Relaxed point defects in CdMg3Se4 (P-43m)

Each is one defect in a periodic cell, named by the atoms that it adds and removes. Nearby atoms may have rearranged, and its site needn't be the most stable one. Unless it was free, the lattice is the bulk crystal's, which may come from another functional.

Mg in place of one Se atom (Cd6Mg19Se23, charge -4), relaxed in r2SCAN+rVV10:
48
Lattice="-5.97 -5.97 5.97 -5.97 5.97 5.97 -5.97 0 -11.9401" pbc="T T T"
Cd -5.242 0.805 -7.369
Se -7.916 1.532 -7.434
Mg -9.217 3.091 -5.97
Mg -9.031 -2.952 -5.77
Cd -11.18 -5.201 -4.793
Se -7.296 -1.294 -4.623
Se -4.365 1.35 -4.597
Se -10.529 1.481 -4.425
Mg -12.49 -3.202 -3.298
Mg -9.652 -3.538 -3.128
Mg -6.039 -2.871 -3.115
Mg -8.904 -0.048 -3.125
Mg -5.851 2.749 -3.112
Mg -2.891 0.005 -3.013
Mg -12.101 2.908 -2.967
Se -4.394 -1.579 -1.582
Se -7.439 1.439 -1.566
Se -10.39 -1.397 -1.5
Se -10.432 4.083 -1.461
Se -13.614 1.497 -1.449
Cd -5.924 -0.09 -0.056
Mg -8.971 -3.018 -0.019
Cd -12.008 0.05 0.048
Mg -8.92 2.804 0.025
Se -13.344 -1.763 1.452
Se -7.504 -1.543 1.509
Se -4.472 1.477 1.472
Se -7.476 4.335 1.484
Se -10.417 1.474 1.621
Mg -15.147 -0.442 2.713
Mg -3.007 -0.104 2.917
Mg -6.082 -3.071 3.03
Mg -8.972 -0.077 3.017
Mg -5.917 2.962 3.001
Se -13.441 1.524 4.335
Se -10.449 -1.646 4.384
Se -4.496 -1.599 4.399
Se -7.499 1.47 4.416
Se -7.431 -4.57 4.523
Se -4.695 4.543 4.507
Mg -8.925 -3.086 5.894
Cd -11.953 -0.023 5.929
Cd -5.967 -0.1 5.967
Mg -8.918 2.966 5.993
Se -7.801 -1.346 7.421
Se -10.48 1.567 7.467
Se -7.501 4.406 7.462
Mg -9.185 0.022 9.072

Mg in place of one Se atom (Cd6Mg19Se23, charge +3, atomic moments summing to 0.4 μB), relaxed in r2SCAN+rVV10:
48
Lattice="-5.97 -5.97 5.97 -5.97 5.97 5.97 -5.97 0 -11.9401" pbc="T T T"
Se -7.425 -1.348 -10.373
Se -7.449 1.414 -7.631
Se -10.497 -1.771 -7.306
Mg -8.631 -2.97 -6.133
Cd -5.755 -0.007 -6.011
Mg -8.997 2.781 -5.965
Cd -11.924 -0.056 -5.894
Se -7.396 -1.501 -4.526
Mg -13.399 -4.446 -4.412
Se -10.409 1.454 -4.394
Mg -8.836 -0.001 -2.998
Mg -11.907 2.996 -3.014
Mg -2.88 -0.043 -2.934
Mg -12.651 -2.13 -2.061
Se -7.509 -4.404 -1.684
Se -16.2 -1.6 -1.582
Se -10.29 -1.558 -1.578
Se -13.355 1.353 -1.617
Se -7.378 1.536 -1.556
Se -10.307 4.409 -1.615
Se -4.371 -1.534 -1.532
Mg -8.866 -2.997 -0.005
Cd -5.899 -0.041 -0.028
Cd -11.58 0.116 0.025
Mg -8.784 3.04 -0.031
Cd -17.397 0.016 0.054
Se -13.323 -1.607 1.221
Se -10.259 -4.481 1.519
Se -7.427 -1.524 1.54
Se -4.288 1.481 1.546
Se -10.238 1.66 1.544
Se -7.347 4.49 1.529
Mg -11.879 -3.042 2.848
Mg -6.042 -3.069 3.022
Mg -14.583 -0.295 3.008
Mg -8.838 0.063 2.968
Mg -11.855 3.033 2.952
Mg -5.91 2.96 2.984
Mg -3.216 -0.26 3.16
Se -10.515 -1.384 4.258
Se -7.388 1.521 4.512
Se -7.468 -4.482 4.68
Mg -9.218 -2.854 5.75
Cd -11.948 0.119 5.906
Mg -8.859 3.062 5.964
Se -10.41 1.625 7.443
Se -7.53 -1.698 7.478
Mg -9.032 0.041 8.799

Mg in place of one Se atom (Cd6Mg19Se23, charge +1, atomic moments summing to 0.4 μB), relaxed in r2SCAN+rVV10:
48
Lattice="-5.97 -5.97 5.97 -5.97 5.97 5.97 -5.97 0 -11.9401" pbc="T T T"
Se -7.426 -1.412 -10.47
Se -7.557 1.489 -7.539
Mg -9.174 -3.252 -6.056
Cd -5.959 0.052 -6.054
Mg -9.037 3.005 -6.067
Cd -11.693 -5.455 -5.6
Se -7.557 -1.62 -4.498
Se -10.453 1.541 -4.484
Se -4.489 1.467 -4.413
Mg -12.083 -3.317 -3.342
Mg -8.984 -3.149 -3.061
Mg -8.999 0.075 -3.03
Mg -12.012 3.007 -3.05
Mg -6.001 2.966 -2.982
Mg -2.955 -0.013 -2.947
Se -10.486 -1.679 -1.661
Se -13.478 1.484 -1.567
Se -10.446 4.427 -1.564
Se -7.475 -4.48 -1.503
Se -4.444 -1.519 -1.505
Se -7.516 1.495 -1.541
Se -16.494 -1.362 -1.399
Cd -11.993 0.018 0.001
Cd -5.951 0.032 0.031
Mg -8.933 2.998 -0.036
Mg -8.992 -3.01 0.123
Se -13.471 -1.589 1.454
Se -7.502 -1.521 1.511
Se -10.377 1.481 1.46
Se -7.508 4.447 1.512
Se -4.469 1.567 1.574
Mg -14.944 -0.117 2.896
Mg -6.023 -3.021 2.983
Mg -3.031 -0.077 2.955
Mg -8.933 -0.005 2.996
Mg -11.792 2.961 2.97
Mg -5.968 3.063 3.056
Se -10.449 -1.521 4.404
Se -7.504 1.54 4.436
Se -7.498 -4.466 4.454
Se -4.484 -1.584 4.458
Mg -8.995 -3.02 5.912
Cd -6.01 -0.019 5.952
Mg -8.883 3.043 5.983
Cd -11.806 -0.049 6.099
Se -7.548 -1.556 7.452
Se -10.352 1.58 7.515
Mg -8.995 -0.072 8.962

Mg in place of one Se atom (Cd6Mg19Se23, charge -1, atomic moments summing to 0.3 μB), relaxed in r2SCAN+rVV10:
48
Lattice="-5.97 -5.97 5.97 -5.97 5.97 5.97 -5.97 0 -11.9401" pbc="T T T"
Se -7.571 -1.562 -10.294
Mg -5.964 0.074 -9.25
Se -7.503 1.512 -7.556
Mg -8.922 -3.147 -6.102
Mg -8.957 3.069 -6.03
Cd -10.971 -5.008 -5.93
Cd -5.951 0.001 -5.929
Se -7.496 -1.592 -4.527
Se -10.324 1.499 -4.533
Se -13.351 -1.636 -4.402
Mg -11.584 -3.11 -3.112
Mg -11.886 2.853 -3.066
Mg -14.902 -0.114 -2.956
Mg -8.894 -0.013 -3.05
Mg -2.962 0.063 -2.976
Se -10.418 4.526 -1.689
Se -13.324 1.422 -1.636
Se -7.491 1.562 -1.587
Se -7.434 -4.438 -1.549
Se -10.328 -1.505 -1.543
Se -4.435 -1.499 -1.536
Mg -8.986 3.018 -0.091
Mg -8.89 -2.99 -0.034
Cd -11.906 -0.048 0.005
Cd -5.983 0.029 -0.021
Se -10.417 -4.379 1.514
Se -7.451 -1.537 1.531
Se -13.574 -1.386 1.543
Se -10.373 1.544 1.49
Se -4.503 1.615 1.489
Se -7.553 4.461 1.476
Mg -15.041 0.663 2.587
Mg -11.979 -2.877 2.937
Mg -5.969 -3.055 3.041
Mg -8.927 0.008 2.964
Mg -3.184 0.026 2.974
Mg -11.908 2.996 2.962
Mg -6.007 3.063 3.008
Se -10.368 -1.533 4.426
Se -7.436 -4.527 4.5
Se -4.487 -1.505 4.465
Se -7.522 1.554 4.457
Se -4.516 4.482 4.492
Mg -8.868 -3.016 5.933
Cd -11.903 -0.009 5.961
Cd -6.017 0.002 5.987
Mg -8.982 2.998 5.993
Se -10.372 1.484 7.525

Mg in place of one Se atom (Cd6Mg19Se23, charge -3, atomic moments summing to 0.4 μB), relaxed in r2SCAN+rVV10:
48
Lattice="-5.97 -5.97 5.97 -5.97 5.97 5.97 -5.97 0 -11.9401" pbc="T T T"
Cd -5.194 0.84 -7.488
Se -7.873 1.464 -7.328
Mg -9.219 -3.281 -5.996
Mg -9.194 3.086 -5.962
Cd -11.207 -4.989 -4.722
Se -4.461 1.288 -4.635
Se -7.713 -1.711 -4.393
Se -10.535 1.487 -4.442
Mg -9.484 -3.353 -3.163
Mg -12.533 -3.122 -3.144
Mg -5.852 2.767 -3.121
Mg -5.988 -2.98 -3.011
Mg -8.99 0.027 -3.034
Mg -2.915 0.007 -3.045
Mg -12.055 2.988 -3.02
Se -4.398 -1.571 -1.581
Se -7.427 1.439 -1.569
Se -13.537 1.476 -1.574
Se -10.471 -1.458 -1.517
Se -10.378 4.16 -1.519
Mg -9.013 -3.071 0.005
Cd -5.914 -0.084 -0.026
Cd -12.045 0.067 0.047
Mg -8.893 2.861 0
Se -13.355 -1.727 1.457
Se -7.544 -1.553 1.47
Se -1.462 -1.459 1.461
Se -4.462 1.485 1.505
Se -7.448 4.35 1.496
Se -10.407 1.484 1.564
Mg -15 -0.274 2.759
Mg -2.982 -0.095 2.939
Mg -6.113 -3.069 2.99
Mg -8.962 -0.058 3.001
Mg -5.893 2.99 3.039
Se -10.422 -1.652 4.369
Se -4.513 -1.616 4.368
Se -13.422 1.439 4.412
Se -7.493 1.483 4.414
Se -7.446 -4.581 4.478
Se -4.653 4.574 4.547
Mg -8.91 -3.118 5.89
Cd -5.971 -0.106 5.947
Cd -11.863 -0.073 5.969
Mg -8.867 3.015 5.998
Se -7.79 -1.369 7.406
Se -10.456 1.597 7.451
Mg -9.182 0.007 9.022

Cd in place of one Se atom (Cd7Mg18Se23, charge +2), relaxed in r2SCAN+rVV10:
48
Lattice="-5.97 -5.97 5.97 -5.97 5.97 5.97 -5.97 0 -11.9401" pbc="T T T"
Se -7.506 -1.541 -10.36
Se -7.543 1.467 -7.48
Mg -8.783 -2.822 -6.227
Cd -5.917 0.047 -5.98
Mg -8.99 2.939 -5.961
Se -7.481 -1.534 -4.413
Se -10.415 1.496 -4.448
Cd -9.48 -3.525 -3.508
Mg -2.997 0.018 -2.996
Mg -8.938 0.067 -2.967
Mg -11.912 2.944 -3.012
Mg -5.96 2.973 -2.977
Mg -12.207 -2.823 -2.828
Se -13.435 1.474 -1.567
Se -7.489 -4.426 -1.517
Se -16.343 -1.543 -1.549
Se -10.399 -1.529 -1.523
Se -4.409 -1.499 -1.503
Se -7.493 1.551 -1.518
Se -10.451 4.393 -1.491
Cd -5.979 0.001 -0.012
Mg -8.934 2.973 0.034
Mg -8.937 -2.968 0.08
Cd -11.937 0.059 0.072
Se -10.415 -4.433 1.532
Se -13.444 -1.577 1.472
Se -7.491 -1.498 1.538
Se -4.463 1.538 1.499
Se -7.505 4.463 1.539
Se -10.385 1.527 1.551
Mg -3.047 0.021 2.942
Mg -5.98 -2.973 2.958
Mg -8.924 0.016 3.015
Mg -11.842 2.996 3.02
Mg -5.973 2.971 2.954
Mg -14.748 -0.268 3.157
Se -7.512 -4.401 4.432
Se -10.419 -1.513 4.413
Se -4.482 -1.504 4.417
Se -7.49 1.566 4.454
Cd -6.263 5.678 5.678
Mg -9.009 -2.981 5.954
Cd -11.88 -0.057 6.022
Cd -5.99 0.023 5.955
Mg -8.967 2.974 5.984
Se -7.543 -1.505 7.447
Se -10.432 1.548 7.498
Mg -8.986 0.022 8.909

Cd in place of one Se atom (Cd7Mg18Se23, charge +4), loosely relaxed in r2SCAN+rVV10:
48
Lattice="-5.97 -5.97 5.97 -5.97 5.97 5.97 -5.97 0 -11.9401" pbc="T T T"
Se -7.526 -1.538 -10.341
Se -7.614 1.445 -7.512
Mg -8.498 -2.519 -6.557
Cd -5.793 0.198 -6.176
Mg -9.082 2.914 -5.985
Se -7.429 -1.527 -4.459
Se -10.455 1.441 -4.507
Se -4.436 1.454 -4.425
Mg -11.911 2.9 -3.102
Cd -8.99 -3.062 -3.048
Mg -2.965 -0.014 -2.957
Mg -8.962 0.146 -3
Mg -5.943 2.897 -3.02
Mg -12.536 -2.542 -2.604
Se -13.442 1.444 -1.622
Se -10.45 -1.543 -1.515
Se -4.421 -1.479 -1.483
Se -7.523 1.571 -1.537
Se -10.497 4.305 -1.483
Cd -6.017 0.012 -0.029
Mg -8.977 2.898 0.07
Mg -8.952 -2.993 0.194
Cd -12.109 0.18 0.196
Se -13.453 -1.656 1.43
Se -4.525 1.574 1.448
Se -7.486 -1.499 1.533
Se -7.556 4.429 1.52
Se -10.375 1.438 1.569
Mg -3.139 0.044 2.845
Mg -6 -2.991 2.956
Mg -11.713 2.967 3.029
Mg -6 2.962 2.95
Mg -8.893 -0.03 3.05
Mg -14.449 -0.638 3.466
Se -7.495 -4.42 4.435
Se -10.439 -1.566 4.36
Se -4.511 -1.488 4.38
Se -7.521 1.582 4.443
Se -13.448 1.48 4.47
Cd -6.299 5.618 5.657
Mg -9.018 -3.021 5.921
Cd -6.045 0.01 5.898
Mg -8.967 2.991 5.976
Cd -11.736 -0.258 6.155
Se -7.616 -1.467 7.398
Se -10.488 1.582 7.434
Mg -9.076 0.065 8.85
Se -10.384 -1.536 10.355

Cd in place of one Se atom (Cd7Mg18Se23, charge -2), loosely relaxed in r2SCAN+rVV10:
48
Lattice="-5.97 -5.97 5.97 -5.97 5.97 5.97 -5.97 0 -11.9401" pbc="T T T"
Se -7.342 -1.289 -10.535
Se -7.723 1.49 -7.363
Mg -9.073 -3.254 -6.274
Cd -6.046 -0.05 -6.01
Cd -11.957 -0.004 -5.935
Mg -9.063 3.095 -5.937
Cd -11.625 -4.761 -5.754
Se -7.619 -1.656 -4.539
Se -4.43 1.424 -4.501
Se -10.42 1.538 -4.438
Cd -9.871 -4.219 -3.79
Mg -12.296 -3.197 -3.091
Mg -11.895 3.148 -3.113
Mg -6.064 -3.021 -2.999
Mg -9.016 -0.083 -3.043
Mg -2.971 -0.081 -3.027
Mg -5.906 2.859 -3.004
Mg -14.966 0.042 -2.829
Se -13.257 1.551 -1.683
Se -10.538 -1.617 -1.64
Se -4.465 -1.555 -1.55
Se -7.515 1.446 -1.576
Se -10.334 4.396 -1.467
Se -16.491 -1.37 -1.379
Mg -9.043 -3.054 -0.122
Cd -11.889 0.014 -0.027
Cd -5.969 -0.022 0
Mg -8.92 2.893 0.024
Se -7.614 -1.503 1.446
Se -13.339 -1.616 1.529
Se -4.474 1.548 1.51
Se -7.43 4.357 1.541
Se -10.414 1.527 1.577
Mg -6.068 -2.927 2.943
Mg -2.97 -0.012 2.907
Mg -8.964 0.004 3.025
Mg -5.877 3.014 3.113
Mg -14.495 -0.17 3.299
Se -7.611 -4.402 4.313
Se -10.445 -1.547 4.439
Se -4.512 -1.453 4.353
Se -7.51 1.544 4.47
Se -13.195 1.497 4.732
Mg -8.958 -3.003 5.937
Mg -8.845 3.117 6.029
Cd -11.692 -0.032 6.23
Se -7.664 -1.43 7.488
Se -10.293 1.679 7.618

Cd in place of one Se atom (Cd7Mg18Se23, charge -4), relaxed in r2SCAN+rVV10:
48
Lattice="-5.97 -5.97 5.97 -5.97 5.97 5.97 -5.97 0 -11.9401" pbc="T T T"
Se -7.804 1.579 -7.519
Cd -5.132 0.877 -7.393
Mg -9.139 2.985 -5.945
Mg -8.787 -2.689 -5.799
Cd -11.578 -5.484 -5.079
Se -7.108 -1.127 -4.643
Se -10.504 1.419 -4.426
Cd -9.9 -3.839 -3.736
Mg -9.027 -0.346 -3.174
Mg -6.127 -2.879 -3.108
Mg -5.893 2.674 -3.103
Mg -12.237 -2.816 -3.008
Mg -2.919 -0.024 -3.028
Mg -12.021 2.883 -2.962
Se -4.426 -1.569 -1.563
Se -7.537 1.354 -1.607
Se -10.368 4.16 -1.53
Se -10.592 -1.307 -1.365
Se -13.594 1.567 -1.439
Mg -9.032 -3.044 -0.204
Cd -5.99 -0.08 -0.052
Mg -8.91 2.82 -0.008
Cd -12.076 0.173 0.201
Se -10.293 -4.59 1.36
Se -13.363 -1.777 1.484
Se -7.557 -1.592 1.465
Se -4.51 1.472 1.49
Se -7.448 4.327 1.503
Se -10.388 1.558 1.672
Mg -14.898 -0.278 2.849
Mg -3.024 -0.065 2.935
Mg -6.098 -3.041 3.026
Mg -9.001 -0.114 2.99
Mg -5.933 2.954 3.049
Se -10.446 -1.703 4.392
Se -4.504 -1.562 4.406
Se -13.316 1.437 4.429
Se -7.538 1.45 4.424
Se -7.455 -4.57 4.522
Se -4.648 4.495 4.582
Mg -8.934 -3.095 5.948
Cd -11.856 -0.053 5.986
Cd -6.012 -0.103 5.984
Mg -8.965 2.956 5.976
Se -7.808 -1.357 7.476
Se -10.453 1.569 7.541
Se -7.535 4.361 7.507
Mg -9.163 0.041 9.146

Cd in place of one Se atom (Cd7Mg18Se23, charge +3, atomic moments summing to 0.4 μB), relaxed in r2SCAN+rVV10:
48
Lattice="-5.97 -5.97 5.97 -5.97 5.97 5.97 -5.97 0 -11.9401" pbc="T T T"
Se -7.519 -1.543 -10.356
Se -7.57 1.454 -7.486
Mg -8.656 -2.696 -6.363
Cd -5.88 0.091 -6.04
Mg -9.032 2.932 -5.975
Se -10.426 1.476 -4.468
Se -7.469 -1.542 -4.41
Cd -9.269 -3.336 -3.311
Mg -11.916 2.927 -3.052
Mg -2.988 0.013 -2.979
Mg -8.942 0.104 -2.975
Mg -5.955 2.945 -2.988
Mg -12.341 -2.699 -2.723
Se -13.437 1.451 -1.596
Se -7.489 -4.429 -1.519
Se -10.394 -1.543 -1.526
Se -4.412 -1.49 -1.497
Se -7.5 1.556 -1.52
Se -10.473 4.356 -1.487
Cd -5.989 0.003 -0.014
Mg -8.947 2.945 0.047
Mg -8.939 -2.978 0.131
Cd -11.991 0.091 0.104
Se -10.417 -4.463 1.537
Se -13.445 -1.61 1.451
Se -7.486 -1.499 1.539
Se -4.486 1.55 1.483
Se -7.531 4.456 1.532
Se -10.383 1.49 1.55
Mg -3.08 0.027 2.905
Mg -5.985 2.971 2.947
Mg -5.988 -2.984 2.959
Mg -8.911 0 3.024
Mg -11.784 2.987 3.02
Mg -14.621 -0.415 3.288
Se -7.509 -4.404 4.435
Se -10.426 -1.529 4.391
Se -4.497 -1.497 4.405
Se -7.504 1.576 4.444
Cd -6.298 5.643 5.656
Mg -9.017 -2.996 5.944
Cd -6.013 0.031 5.93
Mg -8.97 2.98 5.978
Cd -11.833 -0.136 6.066
Se -7.566 -1.49 7.424
Se -10.459 1.561 7.468
Mg -9.03 0.03 8.879
Se -10.386 -1.54 10.376

Cd in place of one Se atom (Cd7Mg18Se23, charge -1, atomic moments summing to 0.3 μB), loosely relaxed in r2SCAN+rVV10:
48
Lattice="-5.97 -5.97 5.97 -5.97 5.97 5.97 -5.97 0 -11.9401" pbc="T T T"
Se -7.238 -1.248 -10.562
Se -7.651 1.489 -7.335
Cd -11.298 -5.166 -6.45
Mg -9.149 -3.2 -6.227
Cd -11.892 -0.013 -5.964
Cd -6.105 -0.155 -5.947
Mg -9.04 3.052 -5.882
Se -7.707 -1.743 -4.481
Se -4.508 1.41 -4.493
Se -10.433 1.532 -4.395
Cd -10.41 -4.487 -3.928
Mg -11.924 3.141 -3.078
Mg -9.011 -0.071 -3.007
Mg -2.993 -0.07 -3.049
Mg -14.887 0.026 -2.973
Mg -5.925 2.905 -2.985
Mg -6.035 -2.969 -2.937
Mg -12.183 -2.868 -2.71
Se -7.512 1.467 -1.577
Se -13.345 1.566 -1.627
Se -4.42 -1.551 -1.525
Se -10.475 -1.453 -1.422
Se -10.386 4.367 -1.426
Se -7.346 -4.423 -1.298
Mg -9.038 -3.018 0.014
Cd -5.959 -0.018 -0.021
Mg -8.917 2.892 0.034
Cd -11.974 0.116 0.096
Se -7.585 -1.463 1.487
Se -4.439 1.524 1.492
Se -7.438 4.38 1.529
Se -13.406 -1.563 1.577
Se -10.412 1.576 1.635
Mg -6.032 -2.888 2.924
Mg -2.883 0.02 2.877
Mg -5.924 2.942 3.031
Mg -8.964 0.023 3.058
Mg -14.644 -0.114 3.301
Se -7.599 -4.391 4.271
Se -4.442 -1.428 4.316
Se -10.42 -1.549 4.46
Se -7.495 1.546 4.5
Mg -8.928 -3.012 5.951
Cd -11.76 -0.003 6.143
Mg -8.791 3.148 6.052
Se -7.518 -1.506 7.476
Se -10.307 1.663 7.572
Se -10.376 -1.53 10.371

Cd in place of one Se atom (Cd7Mg18Se23, charge -3, atomic moments summing to 0.3 μB), relaxed in r2SCAN+rVV10:
48
Lattice="-5.97 -5.97 5.97 -5.97 5.97 5.97 -5.97 0 -11.9401" pbc="T T T"
Cd -5.173 0.818 -7.383
Se -7.848 1.586 -7.421
Cd -11.957 -0.08 -5.938
Mg -9.162 3.095 -5.912
Mg -8.789 -2.826 -5.787
Cd -12.112 -5.294 -5.303
Se -7.192 -1.226 -4.603
Se -10.487 1.475 -4.424
Cd -10.04 -4.218 -3.911
Mg -12.318 -3.005 -3.064
Mg -6.086 -2.922 -3.103
Mg -8.904 -0.111 -3.119
Mg -3.016 -0.049 -3.117
Mg -5.868 2.76 -3.12
Mg -11.999 2.916 -2.957
Mg -15.094 0.039 -2.785
Se -4.419 -1.586 -1.574
Se -10.495 -1.461 -1.598
Se -7.448 1.428 -1.574
Se -13.515 1.532 -1.455
Se -10.332 4.137 -1.481
Mg -8.987 -3.018 -0.164
Cd -5.924 -0.062 -0.039
Cd -11.924 0.038 0.016
Mg -8.888 2.795 0.044
Se -10.365 -4.564 1.296
Se -13.34 -1.683 1.483
Se -7.53 -1.553 1.456
Se -4.491 1.503 1.538
Se -7.447 4.335 1.52
Se -10.405 1.482 1.623
Mg -6.071 -3.018 3
Mg -8.961 -0.086 3.003
Mg -3.05 -0.06 3.013
Mg -14.69 -0.301 3.138
Mg -5.909 3.011 3.101
Se -7.616 -4.497 4.365
Se -10.445 -1.641 4.399
Se -7.503 1.469 4.439
Se -4.503 -1.608 4.466
Se -13.279 1.468 4.501
Se -4.69 4.62 4.649
Mg -8.966 -3.054 5.958
Cd -11.836 -0.071 6.039
Mg -8.952 2.953 5.974
Se -7.762 -1.377 7.491
Se -10.429 1.556 7.545
Se -7.574 4.368 7.546

One interstitial Cd atom (Cd13Mg36Se48, charge +2), relaxed in r2SCAN+rVV10:
97
Lattice="5.97 11.9401 5.97 5.97 5.97 -11.9401 -5.97 11.9401 -5.97" pbc="T T T"
Se 1.492 16.361 -13.433
Se 4.498 19.382 -13.409
Mg 2.977 14.904 -11.939
Cd -0.021 17.918 -11.923
Mg 2.996 20.891 -11.765
Se 4.417 10.452 -10.446
Se 1.525 13.47 -10.414
Se -1.535 16.384 -10.41
Se 4.423 16.359 -10.394
Se 1.512 19.412 -10.365
Se 4.473 22.382 -10.379
Mg -0.001 8.961 -8.957
Mg 5.802 8.959 -8.969
Mg 2.957 11.942 -8.962
Mg -0.002 14.928 -8.986
Mg 5.98 14.94 -8.934
Mg 3.002 17.901 -8.932
Mg 0.005 20.898 -8.927
Mg 5.971 20.899 -8.919
Mg 2.988 23.866 -8.909
Mg 5.961 26.843 -8.944
Se 4.409 7.486 -7.478
Se 1.529 10.415 -7.504
Se -1.506 13.455 -7.529
Se 4.434 13.472 -7.525
Se 1.545 16.344 -7.508
Se 7.508 16.393 -7.496
Se 4.439 19.434 -7.491
Se 1.527 22.337 -7.476
Se 7.496 22.365 -7.499
Se 4.431 25.412 -7.488
Se 7.456 10.458 -7.447
Mg -2.995 14.93 -6.136
Cd 0.16 18.054 -6.109
Mg 2.981 2.99 -5.97
Cd -0.002 5.974 -5.974
Mg 2.954 8.958 -5.971
Cd 0.019 11.949 -5.987
Mg 3.012 14.928 -5.963
Mg 8.943 14.941 -5.959
Cd 5.977 17.917 -5.963
Mg 3.006 20.901 -5.958
Mg 8.924 20.908 -5.971
Cd 5.965 23.884 -5.974
Cd 5.829 12.085 -5.811
Se -1.492 10.392 -4.476
Se -4.495 13.417 -4.495
Se 1.576 13.443 -4.455
Se -1.475 16.429 -4.481
Se 1.527 7.501 -4.444
Se 4.432 10.375 -4.425
Se 7.531 13.472 -4.411
Se 4.464 16.368 -4.443
Se 10.394 16.376 -4.409
Se 1.559 19.441 -4.407
Se 7.497 19.447 -4.442
Se 4.451 22.353 -4.443
Mg 2.978 5.972 -3.012
Mg 0.002 8.934 -2.991
Mg -2.986 11.758 -2.985
Mg 3.01 11.931 -2.966
Cd -2.983 14.903 -2.982
Mg 0.175 14.92 -2.968
Mg 5.981 14.931 -2.963
Mg 3.032 17.896 -2.98
Mg 8.919 17.915 -2.978
Mg 0.012 20.91 -2.996
Mg 2.993 23.885 -3.019
Se 1.496 4.481 -1.55
Se -1.542 7.515 -1.542
Se 4.415 7.501 -1.534
Se 1.547 10.388 -1.547
Se 4.451 13.464 -1.529
Se 1.563 16.412 -1.494
Se 7.496 16.383 -1.518
Se 4.452 19.443 -1.536
Se -1.5 19.48 -1.5
Se 1.562 22.346 -1.545
Cd -0.017 6.01 -0.016
Mg 3.006 8.969 0.012
Cd 5.978 11.946 0.009
Mg 3.023 14.929 0.004
Cd 0.022 17.939 0.022
Mg 2.996 20.874 -0.007
Cd 0.168 11.783 0.167
Se 1.513 7.534 1.514
Se 4.445 10.423 1.539
Se 1.546 13.503 1.547
Se 7.499 13.476 1.529
Se 4.443 16.395 1.528
Se 1.541 19.458 1.541
Mg 2.993 6.129 2.993
Mg 2.991 11.95 2.991
Mg 5.971 14.938 2.957
Mg 2.983 17.908 2.984
Se 4.43 13.508 4.43
Cd 5.806 11.78 5.806

One Cd vacancy (Cd11Mg36Se48, charge -2), relaxed in r2SCAN+rVV10:
95
Lattice="5.97 11.9401 5.97 5.97 5.97 -11.9401 -5.97 11.9401 -5.97" pbc="T T T"
Se 1.53 16.374 -13.489
Mg 2.972 14.936 -11.957
Cd -0.007 17.91 -11.989
Mg 2.987 20.894 -11.956
Se 4.437 10.406 -10.407
Se 1.529 13.476 -10.41
Se -1.525 16.391 -10.421
Se 4.443 16.38 -10.412
Se 1.526 19.435 -10.417
Se 4.45 22.345 -10.417
Mg 6.031 8.875 -9.044
Mg 2.99 11.932 -8.968
Mg -0.019 14.918 -8.951
Mg 2.989 17.914 -8.954
Mg 0.007 20.9 -8.956
Mg 5.99 20.894 -8.951
Mg 2.996 23.886 -8.957
Mg 5.904 26.938 -9.043
Mg 5.988 14.938 -8.945
Se 4.43 7.508 -7.521
Se 1.521 10.421 -7.498
Se 7.489 10.398 -7.513
Se -1.549 13.479 -7.511
Se 4.437 13.476 -7.502
Se 1.525 16.386 -7.499
Se 7.516 16.378 -7.501
Se 4.445 19.439 -7.492
Se 7.513 22.341 -7.487
Se 1.531 22.357 -7.494
Se 4.452 25.418 -7.509
Mg 2.99 8.948 -5.99
Cd -0.047 11.94 -5.979
Cd 5.993 11.945 -5.98
Mg 2.986 14.93 -5.965
Cd 6.018 17.917 -5.966
Mg 9.041 20.815 -6.031
Mg 2.99 20.898 -5.952
Cd 5.966 23.874 -5.98
Mg -3.074 14.845 -5.911
Mg 9.042 15 -5.909
Cd -0.008 17.915 -5.95
Se -4.547 13.371 -4.548
Se -1.541 16.368 -4.454
Se 10.511 16.476 -4.544
Se 1.531 7.506 -4.443
Se -1.548 10.405 -4.442
Se 4.443 10.416 -4.448
Se 1.525 13.465 -4.446
Se 7.512 13.474 -4.449
Se 4.451 16.388 -4.442
Se 1.525 19.444 -4.432
Se 7.514 19.451 -4.431
Se 4.436 22.365 -4.432
Mg -3.076 12.002 -3.077
Mg 9.036 17.841 -3.072
Mg 2.974 5.962 -2.982
Mg -0.016 8.966 -3
Mg 2.988 11.943 -2.984
Mg -0.015 14.924 -2.986
Mg 5.991 14.928 -2.984
Mg -2.976 17.905 -2.978
Mg 2.987 17.916 -2.978
Mg 5.968 20.888 -2.995
Mg 0.065 20.97 -2.902
Mg 2.901 23.812 -2.907
Se 1.534 4.436 -1.536
Se -1.529 7.5 -1.53
Se 4.44 7.505 -1.535
Se 1.53 10.409 -1.53
Se -1.543 13.454 -1.545
Se 4.451 13.468 -1.528
Se 1.526 16.374 -1.524
Se 7.511 16.394 -1.538
Se -1.535 19.444 -1.539
Se 4.433 19.448 -1.522
Se 1.429 22.446 -1.433
Mg 2.9 20.969 -0.068
Cd -0.001 5.946 -0.004
Mg 2.997 8.968 0.016
Cd 5.978 11.947 0.044
Cd 0.002 11.961 -0.001
Mg 2.992 14.924 0.016
Mg 8.949 14.917 -0.005
Cd 0.003 17.947 -0.001
Cd 5.964 17.905 -0.009
Se 1.529 7.497 1.527
Se 4.444 10.408 1.542
Se 1.547 13.455 1.543
Se 7.513 13.48 1.54
Se 4.456 16.372 1.538
Se 1.538 19.443 1.535
Mg 2.979 17.904 2.975
Mg 3.079 12.002 3.075
Mg 5.912 14.846 3.066
Se 4.548 13.375 4.543
